Relaxed structures: P63/mmc AuSn(10-11) on Pn-3m SiC2N4(100)

3 cells of AuSn(10-11) on 2 of SiC2N4(100), with [01-1-1] along [011]; the film is strained by +2.1% and −1.3% in the plane and −0.3% along its normal. The learned potential PET-MAD placed the film on the substrate, for up to three pairs of terminations. DFT then relaxed up to 6 Å on each side of the interface, with the rest of the substrate held and the rest of the film rigid, and the same atoms of each slab alone.

The interface (24 Au, 24 C, 48 N, 12 Si and 24 Sn atoms), relaxed in r2SCAN+rVV10:
132
Lattice="6.6394 6.6394 0 -6.6394 6.6394 0 0 0 44.8" pbc="T T F"
N -0.389 6.994 7.071
N 6.25 6.994 7.071
C -0.678 1.147 7.882
C -0.678 7.787 7.882
N -0.917 2.094 8.751
N -0.917 8.734 8.751
Si -2.165 2.384 9.701
Si -2.165 9.023 9.701
N -3.488 8.054 9.932
N 3.151 8.054 9.932
C -4.541 7.904 10.524
C 2.099 7.904 10.524
N -2.275 3.817 10.56
N -2.275 10.457 10.56
C -1.532 4.778 10.705
C -1.532 11.418 10.705
N -0.893 5.762 10.889
N 5.747 5.762 10.889
N 1.056 1.089 11.08
N 1.056 7.728 11.08
Si -6.585 6.684 11.961
Si 0.055 6.684 11.961
N -0.966 0.966 12.89
N -5.674 5.674 12.89
N 0.966 5.673 12.89
N -0.966 7.605 12.89
C -1.66 1.66 13.584
C -4.98 4.98 13.584
C 1.66 4.98 13.584
C -1.66 8.299 13.584
N -2.354 2.354 14.278
N -4.286 4.286 14.278
N 2.354 4.286 14.278
N -2.354 8.993 14.278
Si -3.32 3.32 15.244
Si 3.32 3.32 15.244
N 2.354 2.354 16.21
N -2.354 4.286 16.21
N 4.286 4.286 16.21
N 2.354 8.993 16.21
C 1.66 1.66 16.904
C -1.66 4.98 16.904
C 4.98 4.98 16.904
C 1.66 8.299 16.904
N 0.966 0.966 17.598
N -0.966 5.674 17.598
N 5.673 5.673 17.598
N 0.966 7.605 17.598
Si 0 0 18.564
Si 0 6.639 18.564
N -0.966 0.966 19.529
N -5.674 5.674 19.529
N 0.966 5.673 19.529
N -0.966 7.605 19.529
C -1.66 1.66 20.223
C -4.98 4.98 20.223
C 1.66 4.98 20.223
C -1.66 8.299 20.223
N -2.354 2.354 20.917
N -4.286 4.286 20.917
N 2.354 4.286 20.917
N -2.354 8.993 20.917
Si -3.301 3.335 21.878
Si 3.315 3.315 21.892
N -2.269 4.343 22.737
N 2.315 2.345 22.831
N 2.395 8.981 22.85
N -2.371 10.902 22.904
C -1.684 5.296 23.171
C 1.444 1.709 23.352
N -1.091 6.275 23.578
C 1.583 8.537 23.614
C 4.86 4.978 23.666
N 0.526 1.094 23.86
N -5.114 5.163 24.314
N 0.763 8.127 24.412
N 5.424 5.713 24.452
N 1.264 5.445 24.783
Si -6.291 6.311 24.776
Si 0.029 6.639 24.823
C -4.295 4.491 24.934
C 1.58 4.444 25.405
N -3.447 3.815 25.454
N 1.961 3.453 25.997
Au -1.19 6.545 26.866
Au -5.754 6.555 27.078
Sn 3.089 9.498 27.315
Sn 0.863 2.512 27.573
Au 3.074 6.921 27.684
Sn -1.378 9.059 27.894
Au -1.274 4.042 28.302
Au 0.916 10.73 28.374
Au 3.146 4.226 28.455
Sn -3.429 5.851 28.468
Sn 5.364 5.815 28.596
Sn 0.798 5.835 28.678
Au -3.873 8.381 29.635
Au -1.477 1.725 29.848
Au 0.568 8.38 29.82
Sn -1.509 4.217 31.146
Sn 2.898 4.194 31.22
Sn 0.716 10.875 31.199
Au -3.701 6.043 31.306
Au 5.053 6.078 31.432
Au 0.664 6.117 31.493
Sn -1.616 7.908 31.537
Sn 2.869 7.926 31.508
Sn 0.724 1.199 31.597
Au -3.712 3.737 32.927
Au 0.715 3.737 32.927
Au -1.498 10.376 32.927
Sn -3.718 6.204 34.335
Sn 0.708 6.204 34.335
Sn 5.134 6.204 34.335
Au 0.71 1.384 34.487
Au -1.503 8.023 34.487
Au 2.923 8.023 34.487
Sn -1.5 3.188 34.647
Sn 2.926 3.188 34.647
Sn 0.713 9.828 34.647
Au -1.508 5.654 36.08
Au 2.919 5.654 36.08
Au 0.706 12.293 36.08
Sn 0.694 1.493 37.406
Sn -1.519 8.132 37.406
Sn 2.907 8.132 37.406
Au -1.516 3.062 37.453
Au 2.911 3.062 37.453
Au 0.697 9.702 37.453
Sn -3.721 4.924 37.751
Sn 0.706 4.924 37.751
Sn -1.508 11.563 37.751

The strained slab of P63/mmc AuSn(10-11) alone (24 Au and 24 Sn atoms), relaxed in r2SCAN+rVV10:
48
Lattice="6.6394 6.6394 0 -6.6394 6.6394 0 0 0 24" pbc="T T F"
Au -5.985 6.539 6.746
Au -1.559 6.539 6.745
Au 2.867 6.538 6.745
Sn 0.654 2.418 7.422
Sn -1.559 9.057 7.422
Sn 2.867 9.057 7.422
Au -1.559 4.018 7.861
Au 2.867 4.018 7.861
Au 0.654 10.657 7.861
Sn -3.772 5.75 8.063
Sn 0.654 5.751 8.062
Sn 5.08 5.75 8.062
Au -1.559 1.678 9.322
Au -3.771 8.317 9.322
Au 0.655 8.317 9.323
Sn -1.559 4.169 10.736
Sn 2.868 4.169 10.736
Sn 0.654 10.808 10.736
Au -3.772 5.995 10.897
Au 0.654 5.995 10.897
Au 5.081 5.995 10.897
Sn 0.654 1.191 11.048
Sn -1.559 7.83 11.048
Sn 2.867 7.83 11.048
Au 0.655 3.676 12.458
Au -1.558 10.315 12.458
Au 2.868 10.315 12.458
Sn -3.778 6.142 13.866
Sn 0.648 6.142 13.866
Sn 5.074 6.142 13.866
Au 0.65 1.322 14.018
Au -1.563 7.962 14.018
Au 2.863 7.962 14.018
Sn -1.56 3.127 14.178
Sn 2.867 3.127 14.178
Sn 0.653 9.766 14.178
Au -1.567 5.592 15.611
Au 2.859 5.592 15.611
Au 0.646 12.232 15.611
Sn 0.634 1.431 16.937
Sn -1.579 8.071 16.937
Sn 2.847 8.071 16.937
Au -1.576 3.001 16.984
Au 2.851 3.001 16.984
Au 0.637 9.64 16.984
Sn -3.781 4.863 17.282
Sn 0.646 4.863 17.282
Sn -1.568 11.502 17.282
